Relaxed surfaces of Mn3In3PdAgRh4 (I-4m2)

Miller indices refer to the conventional cell with roughly a = 4.4 Å, c = 19.5 Å. A slab's termination, or an adsorbate's site, needn't be the most stable one. Unless it was free, the lattice is the bulk crystal's, which may come from another functional.

A (001) slab (2 Ag, 6 In, 6 Mn, 2 Pd and 8 Rh atoms, net moment 0.5 μB), relaxed in r2SCAN with the first 12 atoms held:
24
Lattice="4.2924 0 0 0 4.2924 0 0 0 33.1973" pbc="T T F"
Mn 0 0 12.359
In 2.146 2.146 12.359
Rh 2.146 0 14.037
Rh 0 2.146 14.033
Mn 2.146 2.146 15.634
In 0 0 15.679
Ag 2.146 0 17.519
Pd 0 2.146 17.519
Mn 0 0 19.403
In 2.146 2.146 19.359
Rh 2.146 0 21.001
Rh 0 2.146 21.005
Ag 0 2.146 7.118
Pd 2.146 0 7.404
In 0 0 9.027
Mn 2.146 2.146 9.067
Rh 2.146 0 10.703
Rh 0 2.146 10.709
In 0 0 22.681
Mn 2.146 2.146 22.676
Rh 2.146 0 24.381
Rh 0 2.146 24.38
Mn 0 0 25.859
In 2.146 2.146 26.037

A (001) slab (2 Ag, 6 In, 6 Mn, 2 Pd and 8 Rh atoms, net moment 0.6 μB), relaxed in RPBE with the first 12 atoms held:
24
Lattice="4.3341 0 0 0 4.3341 0 0 0 33.7091" pbc="T T F"
In 0 0 5.857
Mn 2.167 2.167 6.111
Rh 2.167 0 7.593
Rh 0 2.167 7.594
Mn 0 0 9.346
In 2.167 2.167 9.344
Rh 2.167 0 11.077
Rh 0 2.167 11.072
Mn 2.167 2.167 12.7
In 0 0 12.762
Ag 2.167 0 14.657
Pd 0 2.167 14.657
Mn 0 0 16.623
In 2.167 2.167 16.559
Rh 2.167 0 18.245
Rh 0 2.167 18.246
In 0 0 19.961
Mn 2.167 2.167 19.981
Rh 2.167 0 21.669
Rh 0 2.167 21.66
Mn 0 0 23.342
In 2.167 2.167 23.391
Pd 2.167 0 25.067
Ag 0 2.167 25.391

A (001) slab with O added as an adsorbate (4 Ag, 12 In, 12 Mn, 1 O, 4 Pd and 16 Rh atoms, net moment 1.7 μB), relaxed in RPBE with the first 24 atoms held:
49
Lattice="4.3341 4.3341 0 -4.3341 4.3341 0 0 0 33.7091" pbc="T T F"
Ag 0 2.167 5.829
Ag 0 6.501 5.829
Pd -2.167 4.334 6.163
Pd 2.167 4.334 6.163
In -2.167 2.167 7.834
In 2.167 2.167 7.834
Mn 0 0 7.885
Mn 0 4.334 7.885
Rh 0 2.167 9.563
Rh -2.167 4.334 9.556
Rh 2.167 4.334 9.556
Rh 0 6.501 9.563
In 0 0 11.251
Mn -2.167 2.167 11.251
Mn 2.167 2.167 11.251
In 0 4.334 11.251
Rh 0 2.167 12.967
Rh -2.167 4.334 12.972
Rh 2.167 4.334 12.972
Rh 0 6.501 12.967
Mn 0 0 14.595
Mn 0 4.334 14.595
In -2.167 2.167 14.657
In 2.167 2.167 14.657
Pd -0.001 2.167 16.552
Ag -2.167 4.333 16.552
Ag 2.167 4.335 16.552
Pd 0.001 6.501 16.552
In 0 0 18.448
In 0 4.334 18.448
Mn -2.167 2.167 18.519
Mn 2.167 2.167 18.504
Rh 0.01 2.167 20.149
Rh -2.167 4.344 20.144
Rh 2.167 4.324 20.144
Rh -0.011 6.501 20.149
Mn -0.001 0 21.845
In -2.168 2.167 21.84
Mn -0.001 4.334 21.845
In 2.167 2.167 21.887
Rh -0.033 2.167 23.616
Rh -2.168 4.302 23.616
Rh 2.166 4.366 23.616
Rh 0.032 6.501 23.617
Mn 2.166 2.167 25.033
Mn -2.164 2.167 25.14
In 0 0 25.276
In 0 4.334 25.276
O -2.146 2.167 26.781

A (001) slab with CO added as an adsorbate (4 Ag, 1 C, 12 In, 12 Mn, 1 O, 4 Pd and 16 Rh atoms, net moment 1.2 μB), relaxed in RPBE with the first 24 atoms held:
50
Lattice="4.3341 4.3341 0 -4.3341 4.3341 0 0 0 33.7091" pbc="T T F"
Ag 0 2.167 5.829
Ag 0 6.501 5.829
Pd -2.167 4.334 6.163
Pd 2.167 4.334 6.163
In -2.167 2.167 7.834
In 2.167 2.167 7.834
Mn 0 0 7.885
Mn 0 4.334 7.885
Rh 0 2.167 9.563
Rh -2.167 4.334 9.556
Rh 2.167 4.334 9.556
Rh 0 6.501 9.563
In 0 0 11.251
Mn -2.167 2.167 11.251
Mn 2.167 2.167 11.251
In 0 4.334 11.251
Rh 0 2.167 12.967
Rh -2.167 4.334 12.972
Rh 2.167 4.334 12.972
Rh 0 6.501 12.967
Mn 0 0 14.595
Mn 0 4.334 14.595
In -2.167 2.167 14.657
In 2.167 2.167 14.657
Ag -2.167 4.337 16.55
Ag 2.167 4.332 16.55
Pd -0.001 6.501 16.55
Pd 0.001 2.167 16.55
In 0 0 18.443
In 0 4.334 18.443
Mn -2.167 2.167 18.492
Mn 2.167 2.167 18.515
Rh -0.014 2.167 20.132
Rh -2.167 4.32 20.127
Rh 2.167 4.348 20.127
Rh 0.014 6.501 20.132
In 2.167 2.167 21.818
In -2.167 2.168 21.876
Mn -4.333 4.334 21.851
Mn 0 4.334 21.851
Rh 0.043 2.166 23.578
Rh 2.168 4.292 23.577
Rh -2.166 4.377 23.582
Rh -0.042 6.5 23.579
Mn -2.166 2.166 24.993
Mn 2.166 2.172 25.284
In -4.334 4.333 25.29
In 0.001 4.333 25.29
C 2.162 2.185 27.256
O 2.16 2.193 28.418

A (001) slab (4 Ag, 12 In, 12 Mn, 4 Pd and 16 Rh atoms, net moment 1.2 μB), relaxed in RPBE with the first 24 atoms held:
48
Lattice="4.3341 4.3341 0 -4.3341 4.3341 0 0 0 33.7091" pbc="T T F"
Ag 0 2.167 5.829
Ag 0 6.501 5.829
Pd -2.167 4.334 6.163
Pd 2.167 4.334 6.163
In -2.167 2.167 7.834
In 2.167 2.167 7.834
Mn 0 0 7.885
Mn 0 4.334 7.885
Rh 0 2.167 9.563
Rh -2.167 4.334 9.556
Rh 2.167 4.334 9.556
Rh 0 6.501 9.563
In 0 0 11.251
Mn -2.167 2.167 11.251
Mn 2.167 2.167 11.251
In 0 4.334 11.251
Rh 0 2.167 12.967
Rh -2.167 4.334 12.972
Rh 2.167 4.334 12.972
Rh 0 6.501 12.967
Mn 0 0 14.595
Mn 0 4.334 14.595
In -2.167 2.167 14.657
In 2.167 2.167 14.657
Pd -0.001 2.167 16.548
Pd 0.001 6.501 16.549
Ag -2.167 4.335 16.552
Ag 2.167 4.333 16.552
In 0 0 18.443
In 0.001 4.334 18.443
Mn -2.167 2.167 18.506
Mn 2.167 2.167 18.511
Rh -0.002 2.167 20.133
Rh -2.166 4.332 20.127
Rh 2.168 4.337 20.128
Rh 0.003 6.501 20.133
Mn 0 0 21.853
In -2.167 2.167 21.858
Mn 0.001 4.334 21.853
In -2.166 6.501 21.852
Rh 0.001 2.167 23.597
Rh -2.166 4.335 23.598
Rh 2.168 4.333 23.598
Rh 0 6.501 23.597
Mn -2.166 2.167 25.083
Mn 2.168 2.167 25.082
In 0 0 25.338
In 0.001 4.334 25.338
